Relaxed crystal structures

Mg3Fe2O4(OH)4 (P-3m1), relaxed in r2SCAN+rVV10:
{"group": "P-3m1", "cell": {"a": 3.131, "c": 19.635}, "sites": [["Mg", "1a", 0, 0, 0], ["O", "2d", "1/3", "2/3", 0.0546], ["Fe", "2d", "1/3", "2/3", 0.1465], ["O", "2d", "2/3", "1/3", 0.1753], ["H", "2d", "2/3", "1/3", 0.2813], ["O", "2d", "2/3", "1/3", 0.33], ["Mg", "2c", 0, 0, 0.3824], ["O", "2d", "1/3", "2/3", 0.4354], ["H", "2d", "1/3", "2/3", 0.4844]]}

CaFeO2(OH) (P-3m1), relaxed in r2SCAN+rVV10:
{"group": "P-3m1", "cell": {"a": 3.435, "c": 13.384}, "sites": [["Fe", "2d", "1/3", "2/3", 0.0935], ["O", "2d", "2/3", "1/3", 0.0667], ["O", "2d", "1/3", "2/3", 0.2274], ["Ca", "2c", 0, 0, 0.3187], ["O", "2d", "2/3", "1/3", 0.408], ["H", "2d", "2/3", "1/3", 0.48]]}

Mg3Fe2O4(OH)4 (P-3m1), relaxed in r2SCAN+rVV10:
{"group": "P-3m1", "cell": {"a": 3.151, "c": 18.18}, "sites": [["Fe", "2d", "1/3", "2/3", 0.0891], ["O", "2d", "2/3", "1/3", 0.0596], ["O", "2d", "1/3", "2/3", 0.1884], ["Mg", "2c", 0, 0, 0.2475], ["O", "2d", "2/3", "1/3", 0.304], ["H", "2d", "2/3", "1/3", 0.3569], ["H", "2d", "1/3", "2/3", 0.3903], ["O", "2d", "1/3", "2/3", 0.4432], ["Mg", "1b", 0, 0, 0.5]]}

Mg3Fe2O4(OH)4 (P-3m1), relaxed in r2SCAN+rVV10:
{"group": "P-3m1", "cell": {"a": 3.15, "c": 18.448}, "sites": [["Fe", "2d", "1/3", "2/3", 0.0879], ["O", "2d", "2/3", "1/3", 0.0589], ["O", "2d", "1/3", "2/3", 0.1857], ["Mg", "2d", "2/3", "1/3", 0.2438], ["O", "2c", 0, 0, 0.2993], ["H", "2c", 0, 0, 0.3513], ["H", "2d", "1/3", "2/3", 0.3916], ["O", "2d", "1/3", "2/3", 0.4437], ["Mg", "1b", 0, 0, 0.5]]}

MgFe2O4 (P-3m1), relaxed in r2SCAN+rVV10:
{"group": "P-3m1", "cell": {"a": 3.171, "c": 8.88}, "sites": [["Mg", "1a", 0, 0, 0], ["O", "2d", "1/3", "2/3", 0.1195], ["Fe", "2d", "1/3", "2/3", 0.3228], ["O", "2d", "2/3", "1/3", 0.3809]]}

Mg7Fe4O8(OH)10 (P-3m1), relaxed in r2SCAN+rVV10:
{"group": "P-3m1", "cell": {"a": 3.149, "c": 40.984}, "sites": [["Mg", "1a", 0, 0, 0], ["O", "2d", "1/3", "2/3", 0.026], ["Fe", "2d", "1/3", "2/3", 0.0701], ["O", "2d", "2/3", "1/3", 0.0832], ["O", "2d", "1/3", "2/3", 0.1361], ["Fe", "2d", "2/3", "1/3", 0.1493], ["O", "2d", "2/3", "1/3", 0.1933], ["Mg", "2c", 0, 0, 0.2195], ["O", "2d", "1/3", "2/3", 0.2446], ["H", "2d", "1/3", "2/3", 0.2681], ["H", "2d", "2/3", "1/3", 0.2829], ["O", "2d", "2/3", "1/3", 0.3064], ["Mg", "2c", 0, 0, 0.3316], ["O", "2d", "1/3", "2/3", 0.3568], ["H", "2d", "1/3", "2/3", 0.3803], ["H", "2d", "2/3", "1/3", 0.3952], ["O", "2d", "2/3", "1/3", 0.4186], ["Mg", "2c", 0, 0, 0.4439], ["O", "2d", "1/3", "2/3", 0.4691], ["H", "2d", "1/3", "2/3", 0.4925]]}

Mg3Fe2O4(OH)4 (P-3m1), relaxed in HSE06+D3:
{"group": "P-3m1", "cell": {"a": 3.145, "c": 18.074}, "sites": [["Fe", "2d", "1/3", "2/3", 0.0896], ["O", "2d", "2/3", "1/3", 0.0599], ["O", "2d", "1/3", "2/3", 0.1888], ["Mg", "2c", 0, 0, 0.2483], ["O", "2d", "2/3", "1/3", 0.3047], ["H", "2d", "2/3", "1/3", 0.3577], ["H", "2d", "1/3", "2/3", 0.3902], ["O", "2d", "1/3", "2/3", 0.4431], ["Mg", "1b", 0, 0, 0.5]]}

Mg7Fe4O8(OH)10 (P3m1), relaxed in r2SCAN+rVV10:
{"group": "P3m1", "cell": {"a": 6.106, "c": 21.147}, "sites": [["Fe", "1a", 0, 0, 0], ["Mg", "1c", "2/3", "1/3", 0.038], ["O", "3d", 0.8493, 0.1507, 0.0643], ["O", "1b", "1/3", "2/3", 0.0629], ["Fe", "3d", 0.1718, 0.8282, 0.1119], ["O", "3d", 0.4882, 0.5118, 0.1702], ["O", "1a", 0, 0, 0.171], ["Mg", "1b", "1/3", "2/3", 0.231], ["Mg", "3d", 0.8313, 0.1687, 0.2252], ["O", "1c", "2/3", "1/3", 0.273], ["O", "3d", 0.1647, 0.8353, 0.2759], ["H", "1c", "2/3", "1/3", 0.3186], ["H", "3d", 0.1602, 0.8398, 0.3214], ["H", "1a", 0, 0, 0.3499], ["H", "3d", 0.496, 0.504, 0.3504], ["O", "1a", 0, 0, 0.3952], ["O", "3d", 0.4996, 0.5004, 0.3956], ["Mg", "1b", "1/3", "2/3", 0.4473], ["Mg", "3d", 0.8331, 0.1669, 0.4464], ["O", "1c", "2/3", "1/3", 0.4948], ["O", "3d", 0.1661, 0.8339, 0.4955], ["H", "1c", "2/3", "1/3", 0.5402], ["H", "3d", 0.1622, 0.8378, 0.5409], ["H", "1a", 0, 0, 0.5784], ["H", "3d", 0.491, 0.509, 0.5749], ["O", "1a", 0, 0, 0.6236], ["O", "3d", 0.4979, 0.5021, 0.62], ["Mg", "1c", "2/3", "1/3", 0.6672], ["Mg", "3d", 0.1686, 0.8314, 0.6739], ["O", "1b", "1/3", "2/3", 0.7258], ["O", "3d", 0.8312, 0.1688, 0.7201], ["H", "3d", 0.8039, 0.1961, 0.7634], ["H", "1a", 0, 0, 0.794], ["Fe", "1b", "1/3", "2/3", 0.8109], ["O", "1a", 0, 0, 0.8401], ["O", "3d", 0.5002, 0.4998, 0.8447], ["Fe", "3d", 0.8265, 0.1735, 0.8901], ["O", "1c", "2/3", "1/3", 0.9434], ["O", "3d", 0.1502, 0.8498, 0.9459], ["Mg", "1b", "1/3", "2/3", 0.9668]]}

Mg7Fe4O8(OH)10 (Cm), relaxed in r2SCAN+rVV10:
{"group": "Cm", "cell": {"a": 10.51, "b": 6.077, "c": 21.133, "beta": 89.83}, "sites": [["Mg", "2a", 0, 0, 0.001], ["Fe", "2a", 0.6641, 0, 0.0365], ["O", "2a", 0.8394, 0, 0.0599], ["O", "4b", 0.5747, 0.2579, 0.0594], ["O", "2a", 0.3381, 0, 0.0566], ["Mg", "2a", 0.1718, 0, 0.1099], ["Fe", "4b", 0.9142, 0.2574, 0.1107], ["O", "2a", 0.4929, 0, 0.1673], ["O", "4b", 0.7632, 0.7357, 0.168], ["O", "2a", 0.0023, 0, 0.1657], ["Mg", "2a", 0.3379, 0, 0.2283], ["Mg", "2a", 0.8362, 0, 0.2227], ["Mg", "4b", 0.5903, 0.2461, 0.2217], ["O", "2a", 0.671, 0, 0.2709], ["O", "2a", 0.1684, 0, 0.2727], ["O", "4b", 0.9235, 0.247, 0.2735], ["H", "2a", 0.671, 0, 0.3165], ["H", "2a", 0.1595, 0, 0.3181], ["H", "4b", 0.9269, 0.2428, 0.3189], ["H", "2a", 0.0001, 0, 0.3478], ["H", "2a", 0.5016, 0, 0.3481], ["H", "4b", 0.757, 0.742, 0.3482], ["O", "2a", 0.0044, 0, 0.3931], ["O", "2a", 0.5039, 0, 0.3935], ["O", "4b", 0.7547, 0.7494, 0.3935], ["Mg", "2a", 0.3372, 0, 0.4452], ["Mg", "2a", 0.8371, 0, 0.4443], ["Mg", "4b", 0.5875, 0.2496, 0.4441], ["O", "2a", 0.6703, 0, 0.4931], ["O", "2a", 0.1695, 0, 0.4938], ["O", "4b", 0.9207, 0.2493, 0.4939], ["H", "2a", 0.6708, 0, 0.5385], ["H", "2a", 0.164, 0, 0.5391], ["H", "4b", 0.9227, 0.2439, 0.5392], ["H", "2a", 0.0017, 0, 0.577], ["H", "2a", 0.4942, 0, 0.5735], ["H", "4b", 0.758, 0.7348, 0.5735], ["O", "2a", 0.0026, 0, 0.6223], ["O", "2a", 0.5003, 0, 0.6187], ["O", "4b", 0.7539, 0.7465, 0.6186], ["Mg", "2a", 0.6691, 0, 0.6656], ["Mg", "2a", 0.1708, 0, 0.6724], ["Mg", "4b", 0.9182, 0.2526, 0.6725], ["O", "2a", 0.3354, 0, 0.7251], ["O", "2a", 0.8333, 0, 0.7192], ["O", "4b", 0.5866, 0.247, 0.7192], ["H", "2a", 0.8038, 0, 0.7622], ["H", "4b", 0.6014, 0.2037, 0.7622], ["H", "2a", 0.0019, 0, 0.7931], ["Fe", "2a", 0.3345, 0, 0.81], ["O", "2a", 0.0013, 0, 0.8394], ["O", "2a", 0.504, 0, 0.8424], ["O", "4b", 0.7492, 0.7545, 0.8422], ["Fe", "2a", 0.8278, 0, 0.8887], ["Fe", "4b", 0.5872, 0.2407, 0.8888], ["O", "2a", 0.6669, 0, 0.9449], ["O", "2a", 0.1588, 0, 0.9429], ["O", "4b", 0.9212, 0.2358, 0.9422], ["Fe", "2a", 0.3345, 0, 0.9671]]}
